Relaxed structures: I4/mmm In(101) on Fm-3m YP(100)

5 cells of In(101) on 3 of YP(100), with [1-3-1] along [001]; the film is strained by +2.4% and −1.2% in the plane and −0.8% along its normal. The learned potential PET-MAD placed the film on the substrate, for up to three pairs of terminations. DFT then relaxed up to 6 Å on each side of the interface, with the rest of the substrate held and the rest of the film rigid, and the same atoms of each slab alone.

The interface (In25P15Y15), relaxed in r2SCAN+rVV10:
55
Lattice="4.009 4.009 0 -8.018 4.009 0 0 0 38.4" pbc="T T F"
P -2.004 2.008 6.737
P 2.005 2.008 6.737
P -2.004 6.017 6.737
Y 0 0.004 6.855
Y -4.01 4.013 6.855
Y 0 4.013 6.855
P -0.003 0.002 9.609
Y -2.005 2.006 9.583
Y 2.004 2.006 9.583
P -4.012 4.011 9.609
P -0.003 4.011 9.609
Y -2.005 6.015 9.583
Y 0 0 12.428
P -2.005 2.005 12.428
P 2.005 2.004 12.428
Y -4.009 4.009 12.428
Y 0 4.009 12.428
P -2.004 6.013 12.428
Y -2.004 1.995 15.25
Y -6.013 6.006 15.234
Y -2.005 6.005 15.248
P -4.008 4 15.272
P -0.001 4.002 15.274
P -4.009 8.011 15.253
Y -4 8.011 18.004
P -1.994 1.999 18.107
Y -3.994 4 18.051
Y 0.006 4.006 18.056
P -6.001 6.007 18.077
P -1.995 6.01 18.106
In -1.561 1.163 20.768
In -6.189 5.806 20.769
In -2.737 6.412 20.774
In -3.789 3.391 21.363
In -0.56 4.102 21.377
In -4.851 7.035 23.485
In 0.05 2.158 23.776
In -5.687 3.892 23.815
In -2.429 4.801 23.876
In 0.94 5.451 23.851
In -1.796 2.969 26.464
In 1.411 3.771 26.464
In -7.408 4.572 26.464
In -4.201 5.374 26.464
In -0.994 6.176 26.464
In -1.237 1.084 29.07
In -3.643 3.489 29.07
In -0.435 4.291 29.07
In -6.048 5.894 29.07
In -2.841 6.696 29.07
In -3.081 1.624 31.762
In 0.126 2.426 31.762
In -5.486 4.029 31.762
In -2.279 4.831 31.762
In -4.684 7.236 31.762

The strained slab of I4/mmm In(101) alone (In25), relaxed in r2SCAN+rVV10:
25
Lattice="4.009 4.009 0 -8.018 4.009 0 0 0 24" pbc="T T F"
In -1.386 0.8 6.622
In -3.792 3.207 6.624
In -0.584 4.009 6.622
In -6.197 5.611 6.625
In -2.99 6.413 6.626
In 0.06 2.237 9.31
In -5.552 3.84 9.312
In -2.344 4.641 9.311
In 0.863 5.443 9.31
In -4.751 7.048 9.312
In -1.851 2.814 11.989
In 1.356 3.616 11.989
In -7.464 4.418 11.989
In -4.257 5.22 11.989
In -1.05 6.022 11.989
In -1.293 0.929 14.595
In -3.698 3.335 14.595
In -0.491 4.136 14.595
In -6.104 5.74 14.595
In -2.896 6.542 14.595
In 0.071 2.271 17.288
In -5.542 3.875 17.288
In -2.335 4.677 17.288
In 0.872 5.478 17.288
In -4.74 7.082 17.288
